Relaxed structures from a DFT study of an adlayer of C6H6 on Al-terminated γ-TiAl(110)

They can include metastable forms and reference structures, such as a clean host or a free molecule. Learned potentials proposed many of the starting structures, and made any amorphous part.

A slab (Al48C18H18Ti36), relaxed in rev-vdW-DF2 with the first 48 atoms held:
120
Lattice="12.1905 0 0 -4.0635 11.2331 0 0 0 27.5" pbc="T T F"
Al 0 1.404 6
Al 4.064 1.404 6
Al 8.127 1.404 6
Al 0 4.212 6
Al 4.064 4.212 6
Al 8.127 4.212 6
Al 0 7.021 6
Al 4.064 7.021 6
Al 8.127 7.021 6
Al 0 9.829 6
Al 4.064 9.829 6
Al 8.127 9.829 6
Ti 2.032 0 7.404
Ti 6.095 0 7.404
Ti 10.159 0 7.404
Ti 2.032 2.808 7.404
Ti 6.095 2.808 7.404
Ti 10.159 2.808 7.404
Ti -2.032 5.617 7.404
Ti 2.032 5.617 7.404
Ti 6.095 5.617 7.404
Ti -2.032 8.425 7.404
Ti 2.032 8.425 7.404
Ti 6.095 8.425 7.404
Al 0 1.404 8.808
Al 4.064 1.404 8.808
Al 8.127 1.404 8.808
Al 0 4.212 8.808
Al 4.064 4.212 8.808
Al 8.127 4.212 8.808
Al 0 7.021 8.808
Al 4.064 7.021 8.808
Al 8.127 7.021 8.808
Al 0 9.829 8.808
Al 4.064 9.829 8.808
Al 8.127 9.829 8.808
Ti 2.032 0 10.212
Ti 6.095 0 10.212
Ti 10.159 0 10.212
Ti 2.032 2.808 10.212
Ti 6.095 2.808 10.212
Ti 10.159 2.808 10.212
Ti -2.032 5.617 10.212
Ti 2.032 5.617 10.212
Ti 6.095 5.617 10.212
Ti -2.032 8.425 10.212
Ti 2.032 8.425 10.212
Ti 6.095 8.425 10.212
Al 0.004 1.406 11.638
Al 4.063 1.407 11.632
Al 8.124 1.401 11.634
Al -0.001 4.211 11.642
Al 4.065 4.216 11.639
Al 8.127 4.21 11.634
Al -0.003 7.016 11.639
Al 4.065 7.021 11.64
Al 8.129 7.023 11.633
Al -0.002 9.825 11.632
Al 4.062 9.826 11.636
Al 8.13 9.832 11.638
Ti 2.044 0.004 13.049
Ti 10.159 0 13.044
Ti 6.093 2.81 13.04
Ti 10.151 2.802 13.049
Ti 6.112 5.621 13.048
Ti -2.033 8.427 13.047
Ti 2.022 8.418 13.047
Ti 2.013 11.228 13.044
Ti 2.041 2.81 13.057
Ti 2.032 5.615 13.055
Ti 10.141 5.613 13.052
Ti 6.106 8.429 13.051
Al 0.007 1.402 14.371
Al 4.075 1.406 14.38
Al 8.109 1.399 14.353
Al -0.008 4.208 14.371
Al 4.076 4.218 14.369
Al 8.125 4.205 14.383
Al -0.012 7.015 14.368
Al 4.071 7.024 14.371
Al 8.133 7.027 14.386
Al 0.002 9.824 14.379
Al 4.054 9.826 14.357
Al 8.133 9.838 14.37
H 10.368 2.083 16.938
H 5.099 11.152 17.066
H 2.426 1.245 17.483
H 6.143 6.96 17.468
H 8.277 8.239 17.501
H -1.658 9.996 17.537
C 3.366 0.697 17.568
C 10.714 1.309 17.628
C 4.58 1.387 17.634
H 4.585 2.479 17.614
C 7.094 6.432 17.576
C 8.295 7.149 17.577
C -0.707 10.532 17.594
C 10.034 0.092 17.703
C 5.784 0.682 17.729
H 6.176 4.48 17.668
C 7.113 5.04 17.685
C 9.514 6.472 17.69
H -1.74 7.033 17.678
H 0.495 8.737 17.692
C 0.497 9.829 17.678
C 1.711 10.522 17.748
H 6.732 1.223 17.776
C 8.331 4.365 17.797
C 9.532 5.082 17.801
H 2.651 9.968 17.809
H 8.349 3.277 17.891
H 10.483 4.552 17.882
C -0.344 1.524 18.417
H 0.189 2.476 18.358
H 5.889 9.37 18.617
C 6.421 10.322 18.562
C 0.11 0.519 19.275
C 7.558 10.535 19.346
H 1 0.683 19.886
H 7.915 9.748 20.014

A slab (Al48C18H18Ti36), relaxed in rev-vdW-DF2 with the first 48 atoms held:
120
Lattice="12.1905 0 0 -4.0635 11.2331 0 0 0 27.5" pbc="T T F"
Al 0 1.404 6
Al 4.064 1.404 6
Al 8.127 1.404 6
Al 0 4.212 6
Al 4.064 4.212 6
Al 8.127 4.212 6
Al 0 7.021 6
Al 4.064 7.021 6
Al 8.127 7.021 6
Al 0 9.829 6
Al 4.064 9.829 6
Al 8.127 9.829 6
Ti 2.032 0 7.404
Ti 6.095 0 7.404
Ti 10.159 0 7.404
Ti 2.032 2.808 7.404
Ti 6.095 2.808 7.404
Ti 10.159 2.808 7.404
Ti -2.032 5.617 7.404
Ti 2.032 5.617 7.404
Ti 6.095 5.617 7.404
Ti -2.032 8.425 7.404
Ti 2.032 8.425 7.404
Ti 6.095 8.425 7.404
Al 0 1.404 8.808
Al 4.064 1.404 8.808
Al 8.127 1.404 8.808
Al 0 4.212 8.808
Al 4.064 4.212 8.808
Al 8.127 4.212 8.808
Al 0 7.021 8.808
Al 4.064 7.021 8.808
Al 8.127 7.021 8.808
Al 0 9.829 8.808
Al 4.064 9.829 8.808
Al 8.127 9.829 8.808
Ti 2.032 0 10.212
Ti 6.095 0 10.212
Ti 10.159 0 10.212
Ti 2.032 2.808 10.212
Ti 6.095 2.808 10.212
Ti 10.159 2.808 10.212
Ti -2.032 5.617 10.212
Ti 2.032 5.617 10.212
Ti 6.095 5.617 10.212
Ti -2.032 8.425 10.212
Ti 2.032 8.425 10.212
Ti 6.095 8.425 10.212
Al -0.002 1.402 11.641
Al 4.066 1.409 11.637
Al 8.126 1.4 11.634
Al -0.003 4.207 11.638
Al 4.065 4.215 11.64
Al 8.128 4.214 11.633
Al -0.002 7.016 11.631
Al 4.061 7.02 11.64
Al 8.13 7.024 11.637
Al 0 9.832 11.63
Al 4.06 9.825 11.639
Al 8.13 9.83 11.635
Ti 2.043 0.006 13.047
Ti 6.089 -0.001 13.043
Ti 6.113 2.813 13.048
Ti 10.157 5.613 13.042
Ti -2.012 8.428 13.043
Ti 2.006 8.42 13.047
Ti 6.098 8.425 13.049
Ti 2.031 2.809 13.053
Ti 10.14 2.801 13.05
Ti 2.018 5.611 13.051
Ti 6.107 5.623 13.051
Ti 6.088 11.224 13.052
Al -0.006 1.398 14.371
Al 4.074 1.412 14.365
Al 8.12 1.393 14.383
Al -0.014 4.204 14.367
Al 4.071 4.217 14.369
Al 8.131 4.218 14.384
Al -0.009 7.012 14.384
Al 4.052 7.02 14.367
Al 8.142 7.029 14.362
Al 0 9.835 14.384
Al 4.046 9.82 14.365
Al 8.147 9.828 14.358
H 6.436 10.115 16.813
H 5.897 7.727 17.19
H 6.162 4.568 17.489
H -1.174 6.165 17.516
C -0.714 7.156 17.539
H -2.605 8.206 17.498
C -1.517 8.298 17.531
C -0.925 9.562 17.541
H -1.553 10.455 17.516
H 5.604 2.148 17.586
C 6.647 2.468 17.624
C 6.96 3.827 17.572
C 8.298 4.239 17.598
H 8.539 5.304 17.564
H 1.307 6.38 17.575
C 0.682 7.275 17.574
C 1.273 8.54 17.6
H 2.361 8.634 17.614
C 0.469 9.683 17.575
H 0.93 10.673 17.583
H 7.43 0.454 17.733
C 7.671 1.519 17.696
C 9.007 1.93 17.725
C 9.32 3.289 17.679
H 10.365 3.608 17.686
C 6.83 9.606 17.697
H 9.803 1.185 17.778
C 6.52 8.26 17.914
H 11.961 0.105 18.427
C 7.644 10.29 18.603
C 7.014 7.605 19.044
H 6.768 6.555 19.219
C 8.142 9.632 19.73
C 7.824 8.291 19.951
H -3.404 10.164 20.432
H 8.215 7.776 20.83

A slab (Al48C18H18Ti36), relaxed in rev-vdW-DF2 with the first 48 atoms held:
120
Lattice="12.1905 0 0 -4.0635 11.2331 0 0 0 27.5" pbc="T T F"
Al 0 1.404 6
Al 4.064 1.404 6
Al 8.127 1.404 6
Al 0 4.212 6
Al 4.064 4.212 6
Al 8.127 4.212 6
Al 0 7.021 6
Al 4.064 7.021 6
Al 8.127 7.021 6
Al 0 9.829 6
Al 4.064 9.829 6
Al 8.127 9.829 6
Ti 2.032 0 7.404
Ti 6.095 0 7.404
Ti 10.159 0 7.404
Ti 2.032 2.808 7.404
Ti 6.095 2.808 7.404
Ti 10.159 2.808 7.404
Ti -2.032 5.617 7.404
Ti 2.032 5.617 7.404
Ti 6.095 5.617 7.404
Ti -2.032 8.425 7.404
Ti 2.032 8.425 7.404
Ti 6.095 8.425 7.404
Al 0 1.404 8.808
Al 4.064 1.404 8.808
Al 8.127 1.404 8.808
Al 0 4.212 8.808
Al 4.064 4.212 8.808
Al 8.127 4.212 8.808
Al 0 7.021 8.808
Al 4.064 7.021 8.808
Al 8.127 7.021 8.808
Al 0 9.829 8.808
Al 4.064 9.829 8.808
Al 8.127 9.829 8.808
Ti 2.032 0 10.212
Ti 6.095 0 10.212
Ti 10.159 0 10.212
Ti 2.032 2.808 10.212
Ti 6.095 2.808 10.212
Ti 10.159 2.808 10.212
Ti -2.032 5.617 10.212
Ti 2.032 5.617 10.212
Ti 6.095 5.617 10.212
Ti -2.032 8.425 10.212
Ti 2.032 8.425 10.212
Ti 6.095 8.425 10.212
Al 0.001 1.402 11.633
Al 4.063 1.404 11.636
Al 8.129 1.403 11.64
Al -0.001 4.214 11.635
Al 4.062 4.211 11.636
Al 8.13 4.209 11.636
Al -0.001 7.018 11.642
Al 4.062 7.021 11.636
Al 8.13 7.02 11.634
Al -0.001 9.827 11.636
Al 4.064 9.829 11.638
Al 8.129 9.826 11.638
Ti 2.02 2.808 13.047
Ti 6.097 2.805 13.046
Ti 6.1 5.614 13.042
Ti 6.098 8.424 13.044
Ti -2.03 11.228 13.045
Ti 2.025 11.231 13.049
Ti 10.168 0 13.051
Ti 10.167 2.808 13.053
Ti 2.034 5.616 13.051
Ti 10.156 5.613 13.057
Ti -2.029 8.418 13.057
Ti 2.027 8.424 13.05
Al 0.008 1.399 14.376
Al 4.058 1.406 14.358
Al 8.131 1.402 14.373
Al 0.006 4.211 14.379
Al 4.065 4.211 14.364
Al 8.121 4.21 14.374
Al 0.003 7.017 14.383
Al 4.069 7.019 14.366
Al 8.118 7.014 14.376
Al -0.001 9.825 14.382
Al 4.065 9.828 14.366
Al 8.132 9.824 14.366
H 2.075 10.637 17.195
H -0.348 11.135 17.424
H 10.173 3.045 17.544
H -0.433 4.976 17.547
H 11.05 0.721 17.609
C -0.448 1.566 17.623
C -0.94 2.872 17.595
C 1.327 3.724 17.62
C -0.053 3.952 17.586
H 2.02 4.568 17.584
H 8.666 7.647 17.562
H 6.243 8.227 17.588
C 1.393 9.865 17.558
H 1.314 0.319 17.668
C 0.931 1.341 17.659
H 2.896 2.244 17.679
C 1.817 2.42 17.664
H 9.378 5.274 17.733
C 7.915 6.86 17.66
C 6.556 7.184 17.683
C 0.028 10.141 17.677
C 8.316 5.524 17.76
C 5.601 6.173 17.803
H 4.538 6.425 17.816
H 2.943 8.382 17.787
H 7.668 3.468 17.947
C 7.359 4.513 17.875
C 6.001 4.84 17.896
C 1.877 8.598 17.886
H 5.253 4.048 17.978
C -0.852 9.15 18.12
H -1.918 9.368 18.216
C 0.998 7.607 18.328
C -0.367 7.882 18.444
H 1.378 6.619 18.594
H -1.054 7.112 18.802

A slab (Al48C18H18Ti36), relaxed in rev-vdW-DF2 with the first 48 atoms held:
120
Lattice="12.1905 0 0 -4.0635 11.2331 0 0 0 27.5" pbc="T T F"
Al 0 1.404 6
Al 4.064 1.404 6
Al 8.127 1.404 6
Al 0 4.212 6
Al 4.064 4.212 6
Al 8.127 4.212 6
Al 0 7.021 6
Al 4.064 7.021 6
Al 8.127 7.021 6
Al 0 9.829 6
Al 4.064 9.829 6
Al 8.127 9.829 6
Ti 2.032 0 7.404
Ti 6.095 0 7.404
Ti 10.159 0 7.404
Ti 2.032 2.808 7.404
Ti 6.095 2.808 7.404
Ti 10.159 2.808 7.404
Ti -2.032 5.617 7.404
Ti 2.032 5.617 7.404
Ti 6.095 5.617 7.404
Ti -2.032 8.425 7.404
Ti 2.032 8.425 7.404
Ti 6.095 8.425 7.404
Al 0 1.404 8.808
Al 4.064 1.404 8.808
Al 8.127 1.404 8.808
Al 0 4.212 8.808
Al 4.064 4.212 8.808
Al 8.127 4.212 8.808
Al 0 7.021 8.808
Al 4.064 7.021 8.808
Al 8.127 7.021 8.808
Al 0 9.829 8.808
Al 4.064 9.829 8.808
Al 8.127 9.829 8.808
Ti 2.032 0 10.212
Ti 6.095 0 10.212
Ti 10.159 0 10.212
Ti 2.032 2.808 10.212
Ti 6.095 2.808 10.212
Ti 10.159 2.808 10.212
Ti -2.032 5.617 10.212
Ti 2.032 5.617 10.212
Ti 6.095 5.617 10.212
Ti -2.032 8.425 10.212
Ti 2.032 8.425 10.212
Ti 6.095 8.425 10.212
Al 0.003 1.406 11.637
Al 4.064 1.408 11.632
Al 8.124 1.401 11.636
Al -0.001 4.211 11.641
Al 4.065 4.217 11.638
Al 8.127 4.21 11.634
Al -0.003 7.016 11.639
Al 4.065 7.022 11.64
Al 8.129 7.024 11.634
Al -0.001 9.826 11.631
Al 4.062 9.827 11.637
Al 8.13 9.832 11.638
Ti 2.046 0.004 13.047
Ti 10.159 0.001 13.046
Ti 6.093 2.811 13.041
Ti 6.111 5.622 13.047
Ti -2.031 8.427 13.046
Ti 2.021 8.418 13.046
Ti 2.01 11.229 13.045
Ti 2.041 2.811 13.055
Ti 10.151 2.801 13.05
Ti 2.032 5.615 13.055
Ti 10.141 5.613 13.053
Ti 6.106 8.43 13.053
Al 0.009 1.403 14.369
Al 4.075 1.408 14.381
Al 8.108 1.399 14.357
Al -0.007 4.209 14.37
Al 4.076 4.219 14.368
Al 8.125 4.206 14.383
Al -0.012 7.015 14.368
Al 4.07 7.025 14.371
Al 8.134 7.028 14.385
Al 0.002 9.825 14.38
Al 4.05 9.826 14.359
Al 8.136 9.838 14.369
H 10.497 2.168 16.956
H 5.381 11.158 16.951
H 2.129 0.691 17.434
H 6.181 7.021 17.449
C 3.171 0.379 17.528
H 8.345 8.248 17.535
H -1.369 9.507 17.482
C -0.572 10.252 17.549
C 4.187 1.334 17.606
H 3.936 2.398 17.592
H 6.15 4.539 17.618
C 7.117 6.47 17.568
C 8.335 7.158 17.6
C 10.234 0.15 17.674
C 5.523 0.93 17.712
C 10.832 1.412 17.672
C 7.1 5.077 17.66
C 9.534 6.45 17.727
H -1.705 6.986 17.741
H 1.016 8.786 17.658
C 0.763 9.849 17.651
C 1.778 10.806 17.735
H 6.317 1.678 17.764
C 8.3 4.371 17.786
C 9.517 5.059 17.82
H 2.821 10.491 17.81
H 8.293 3.281 17.865
H 10.453 4.506 17.913
C -0.327 1.696 18.57
H 0.147 2.68 18.566
H 6.132 9.419 18.571
C 6.602 10.405 18.571
C 0.109 0.715 19.465
C 7.638 10.686 19.464
H 0.923 0.932 20.159
H 7.981 9.919 20.161

A slab (Al48C24H24Ti36), relaxed in rev-vdW-DF2 with the first 48 atoms held:
132
Lattice="12.1905 0 0 -4.0635 11.2331 0 0 0 27.5" pbc="T T F"
Al 0 1.404 6
Al 4.064 1.404 6
Al 8.127 1.404 6
Al 0 4.212 6
Al 4.064 4.212 6
Al 8.127 4.212 6
Al 0 7.021 6
Al 4.064 7.021 6
Al 8.127 7.021 6
Al 0 9.829 6
Al 4.064 9.829 6
Al 8.127 9.829 6
Ti 2.032 0 7.404
Ti 6.095 0 7.404
Ti 10.159 0 7.404
Ti 2.032 2.808 7.404
Ti 6.095 2.808 7.404
Ti 10.159 2.808 7.404
Ti -2.032 5.617 7.404
Ti 2.032 5.617 7.404
Ti 6.095 5.617 7.404
Ti -2.032 8.425 7.404
Ti 2.032 8.425 7.404
Ti 6.095 8.425 7.404
Al 0 1.404 8.808
Al 4.064 1.404 8.808
Al 8.127 1.404 8.808
Al 0 4.212 8.808
Al 4.064 4.212 8.808
Al 8.127 4.212 8.808
Al 0 7.021 8.808
Al 4.064 7.021 8.808
Al 8.127 7.021 8.808
Al 0 9.829 8.808
Al 4.064 9.829 8.808
Al 8.127 9.829 8.808
Ti 2.032 0 10.212
Ti 6.095 0 10.212
Ti 10.159 0 10.212
Ti 2.032 2.808 10.212
Ti 6.095 2.808 10.212
Ti 10.159 2.808 10.212
Ti -2.032 5.617 10.212
Ti 2.032 5.617 10.212
Ti 6.095 5.617 10.212
Ti -2.032 8.425 10.212
Ti 2.032 8.425 10.212
Ti 6.095 8.425 10.212
Al 0.004 1.403 11.638
Al 4.061 1.406 11.633
Al 8.127 1.403 11.634
Al 0.001 4.209 11.637
Al 4.064 4.215 11.64
Al 8.127 4.212 11.636
Al 0 7.02 11.634
Al 4.067 7.02 11.638
Al 8.125 7.023 11.633
Al 0 9.828 11.636
Al 4.064 9.825 11.637
Al 8.128 9.831 11.64
Ti 6.094 2.811 13.04
Ti 10.156 2.8 13.049
Ti 10.156 5.614 13.038
Ti -2.032 8.428 13.04
Ti 2.029 8.416 13.049
Ti 2.029 11.23 13.037
Ti 2.04 0.004 13.062
Ti 10.153 0 13.051
Ti 2.036 2.808 13.061
Ti 2.026 5.616 13.051
Ti 6.103 5.62 13.062
Ti 6.099 8.425 13.061
Al 0.005 1.402 14.377
Al 4.078 1.402 14.368
Al 8.112 1.401 14.372
Al -0.009 4.213 14.367
Al 4.069 4.216 14.371
Al 8.133 4.209 14.372
Al -0.014 7.017 14.373
Al 4.069 7.019 14.377
Al 8.141 7.019 14.367
Al 0.007 9.825 14.372
Al 4.053 9.83 14.367
Al 8.133 9.833 14.371
H 2.493 7.908 16.948
H 10.612 2.306 16.958
H 1.774 5.532 17.062
H 5.825 11.164 17.055
H 5.866 2.978 17.195
H -2.252 8.61 17.181
H 3.734 1.692 17.287
H 7.816 7.31 17.288
C 10.818 0.235 17.544
C 11.231 1.569 17.477
C 2.704 5.84 17.547
C 3.115 7.175 17.47
C 4.668 1.231 17.62
C 5.861 1.957 17.584
C 8.754 6.857 17.623
C -2.248 7.591 17.578
C 7.048 1.365 18.02
H 7.984 1.931 17.995
H 0.574 2.997 18.002
C -1.056 7.01 18.014
H -0.125 7.581 17.982
H 4.649 8.608 17.979
C 0.248 1.956 18.065
H 7.826 4.97 18.115
C 8.758 5.541 18.093
C 4.324 7.567 18.051
H -0.336 10.579 18.097
C 0.599 11.144 18.081
C 3.499 4.903 18.208
C 7.546 10.525 18.201
H 3.182 3.859 18.266
H 7.227 9.481 18.251
C 7.042 0.05 18.491
C 9.95 4.962 18.531
C -1.053 5.698 18.495
C 1.786 10.554 18.517
C 1.039 1.012 18.724
C 5.119 6.629 18.713
C 4.705 5.297 18.793
H 3.906 10.828 18.844
C -3.44 10.913 18.793
H 9.956 3.937 18.905
H -0.122 5.252 18.85
H 1.784 9.526 18.884
H 1.98 1.313 19.188
H 6.061 6.935 19.173
H 5.323 4.562 19.314
H -2.825 10.174 19.31

A slab (Al48C24H24Ti36), relaxed in rev-vdW-DF2 with the first 48 atoms held:
132
Lattice="12.1905 0 0 -4.0635 11.2331 0 0 0 27.5" pbc="T T F"
Al 0 1.404 6
Al 4.064 1.404 6
Al 8.127 1.404 6
Al 0 4.212 6
Al 4.064 4.212 6
Al 8.127 4.212 6
Al 0 7.021 6
Al 4.064 7.021 6
Al 8.127 7.021 6
Al 0 9.829 6
Al 4.064 9.829 6
Al 8.127 9.829 6
Ti 2.032 0 7.404
Ti 6.095 0 7.404
Ti 10.159 0 7.404
Ti 2.032 2.808 7.404
Ti 6.095 2.808 7.404
Ti 10.159 2.808 7.404
Ti -2.032 5.617 7.404
Ti 2.032 5.617 7.404
Ti 6.095 5.617 7.404
Ti -2.032 8.425 7.404
Ti 2.032 8.425 7.404
Ti 6.095 8.425 7.404
Al 0 1.404 8.808
Al 4.064 1.404 8.808
Al 8.127 1.404 8.808
Al 0 4.212 8.808
Al 4.064 4.212 8.808
Al 8.127 4.212 8.808
Al 0 7.021 8.808
Al 4.064 7.021 8.808
Al 8.127 7.021 8.808
Al 0 9.829 8.808
Al 4.064 9.829 8.808
Al 8.127 9.829 8.808
Ti 2.032 0 10.212
Ti 6.095 0 10.212
Ti 10.159 0 10.212
Ti 2.032 2.808 10.212
Ti 6.095 2.808 10.212
Ti 10.159 2.808 10.212
Ti -2.032 5.617 10.212
Ti 2.032 5.617 10.212
Ti 6.095 5.617 10.212
Ti -2.032 8.425 10.212
Ti 2.032 8.425 10.212
Ti 6.095 8.425 10.212
Al 0 1.401 11.638
Al 4.064 1.409 11.639
Al 8.126 1.403 11.636
Al -0.002 4.212 11.635
Al 4.067 4.213 11.64
Al 8.126 4.215 11.633
Al -0.001 7.02 11.636
Al 4.063 7.018 11.638
Al 8.128 7.025 11.639
Al -0.001 9.832 11.633
Al 4.061 9.828 11.635
Al 8.131 9.83 11.64
Ti 6.091 0.005 13.04
Ti 10.149 2.807 13.043
Ti 2.026 5.61 13.048
Ti 10.154 5.622 13.04
Ti 2.022 8.424 13.043
Ti 6.089 11.226 13.048
Ti 2.04 0.002 13.062
Ti 2.024 2.811 13.05
Ti 6.108 2.815 13.059
Ti 6.104 5.618 13.062
Ti -2.02 8.432 13.059
Ti 6.088 8.427 13.051
Al -0.011 1.405 14.365
Al 4.067 1.416 14.366
Al 8.131 1.402 14.375
Al -0.02 4.212 14.367
Al 4.069 4.213 14.378
Al 8.143 4.213 14.382
Al 0.003 7.019 14.374
Al 4.053 7.021 14.364
Al 8.13 7.032 14.367
Al 0.016 9.83 14.382
Al 4.044 9.828 14.369
Al 8.132 9.83 14.378
H 2.305 5.214 16.896
H 6.422 10.819 16.915
H 1.476 2.881 17.1
H 5.559 8.496 17.075
H 5.279 0.371 17.298
H 7.2 4.662 17.297
H 9.358 5.915 17.299
H -0.919 10.314 17.299
C 2.843 4.498 17.523
C 6.947 10.086 17.533
C 2.373 3.188 17.646
C 8.13 4.157 17.573
C 9.339 4.86 17.584
C 6.457 8.78 17.632
C 0.019 9.825 17.574
C 1.215 10.549 17.583
H 7.157 2.259 17.913
C 8.105 2.802 17.923
C 10.522 4.208 17.94
H -0.722 4.756 17.945
H -0.92 7.909 17.909
C 0.018 8.469 17.921
C 2.41 9.918 17.938
H 3.346 10.482 17.94
H 0.374 0.23 18.125
H 4.382 5.907 18.083
C 4.01 4.885 18.188
C 8.114 10.445 18.212
C 9.287 2.154 18.283
C 10.495 2.858 18.291
C 1.212 7.842 18.28
C 2.407 8.567 18.288
C 3.069 2.267 18.43
C 7.133 7.838 18.408
H 2.707 1.24 18.52
H 6.756 6.815 18.48
H 9.271 1.099 18.565
H -0.771 2.353 18.58
H 1.215 6.786 18.559
H 3.34 8.078 18.576
C 4.705 3.964 18.975
C -3.401 9.502 18.991
C 4.236 2.654 19.094
C 8.3 8.198 19.086
H 5.617 4.264 19.494
H -2.488 9.781 19.521
H 4.781 1.93 19.704
H 8.829 7.458 19.69

A slab (Al48C24H24Ti36), relaxed in rev-vdW-DF2 with the first 48 atoms held:
132
Lattice="12.1905 0 0 -4.0635 11.2331 0 0 0 27.5" pbc="T T F"
Al 0 1.404 6
Al 4.064 1.404 6
Al 8.127 1.404 6
Al 0 4.212 6
Al 4.064 4.212 6
Al 8.127 4.212 6
Al 0 7.021 6
Al 4.064 7.021 6
Al 8.127 7.021 6
Al 0 9.829 6
Al 4.064 9.829 6
Al 8.127 9.829 6
Ti 2.032 0 7.404
Ti 6.095 0 7.404
Ti 10.159 0 7.404
Ti 2.032 2.808 7.404
Ti 6.095 2.808 7.404
Ti 10.159 2.808 7.404
Ti -2.032 5.617 7.404
Ti 2.032 5.617 7.404
Ti 6.095 5.617 7.404
Ti -2.032 8.425 7.404
Ti 2.032 8.425 7.404
Ti 6.095 8.425 7.404
Al 0 1.404 8.808
Al 4.064 1.404 8.808
Al 8.127 1.404 8.808
Al 0 4.212 8.808
Al 4.064 4.212 8.808
Al 8.127 4.212 8.808
Al 0 7.021 8.808
Al 4.064 7.021 8.808
Al 8.127 7.021 8.808
Al 0 9.829 8.808
Al 4.064 9.829 8.808
Al 8.127 9.829 8.808
Ti 2.032 0 10.212
Ti 6.095 0 10.212
Ti 10.159 0 10.212
Ti 2.032 2.808 10.212
Ti 6.095 2.808 10.212
Ti 10.159 2.808 10.212
Ti -2.032 5.617 10.212
Ti 2.032 5.617 10.212
Ti 6.095 5.617 10.212
Ti -2.032 8.425 10.212
Ti 2.032 8.425 10.212
Ti 6.095 8.425 10.212
Al 0.004 1.405 11.639
Al 4.064 1.407 11.632
Al 8.124 1.402 11.637
Al -0.001 4.21 11.64
Al 4.065 4.216 11.639
Al 8.126 4.21 11.634
Al -0.003 7.019 11.637
Al 4.067 7.022 11.639
Al 8.127 7.023 11.632
Al -0.001 9.826 11.634
Al 4.063 9.827 11.64
Al 8.128 9.832 11.639
Ti 10.156 0.001 13.049
Ti 6.09 2.811 13.044
Ti 10.153 2.801 13.048
Ti 2.029 5.617 13.049
Ti 10.143 5.614 13.048
Ti -2.037 8.428 13.044
Ti 2.026 8.417 13.048
Ti 2.016 11.231 13.048
Ti 2.044 0.004 13.052
Ti 2.042 2.809 13.057
Ti 6.107 5.621 13.052
Ti 6.105 8.426 13.057
Al 0.009 1.402 14.374
Al 4.074 1.406 14.383
Al 8.109 1.401 14.364
Al -0.008 4.21 14.366
Al 4.068 4.222 14.372
Al 8.131 4.207 14.375
Al -0.018 7.017 14.364
Al 4.072 7.019 14.374
Al 8.137 7.022 14.383
Al 0.004 9.824 14.376
Al 4.055 9.826 14.366
Al 8.132 9.838 14.372
H 10.262 2.059 16.858
H 2.148 7.694 16.866
H 2.84 1.9 17.273
H 1.139 5.462 17.28
H 6.896 7.509 17.27
H 5.213 11.053 17.288
C 3.687 1.245 17.493
H 5.125 2.857 17.526
H 6.547 5.062 17.505
C 7.746 6.858 17.492
H -3.014 8.476 17.528
H -1.584 10.688 17.507
C 10.749 1.375 17.559
C 4.97 1.781 17.639
C 7.549 5.479 17.629
C 2.627 7 17.562
C 9.026 7.4 17.64
C -0.579 11.1 17.629
C 10.195 0.116 17.804
C 2.059 5.746 17.799
C 6.05 0.94 17.919
C 8.632 4.646 17.912
C -2.081 6.564 17.924
C 0.501 10.262 17.91
H 7.054 1.356 18.032
H 0.187 2.727 17.986
H 8.483 3.569 18.024
H -1.079 6.985 18.039
H 4.268 8.333 18.002
H 0.347 9.186 18.022
C 9.912 5.19 18.06
C 1.784 10.8 18.056
C -0.253 1.747 18.191
C 3.818 7.356 18.199
H -1.434 4.536 18.288
H 2.625 10.142 18.281
C 2.682 4.851 18.669
C 6.765 10.466 18.68
H 2.242 3.868 18.854
H 6.335 9.481 18.872
C 0.38 0.866 19.07
C 4.44 6.462 19.073
C 3.874 5.207 19.305
C 7.953 10.84 19.312
H 1.31 1.154 19.563
H 5.373 6.738 19.568
H 4.362 4.505 19.983
H 8.449 10.147 19.994
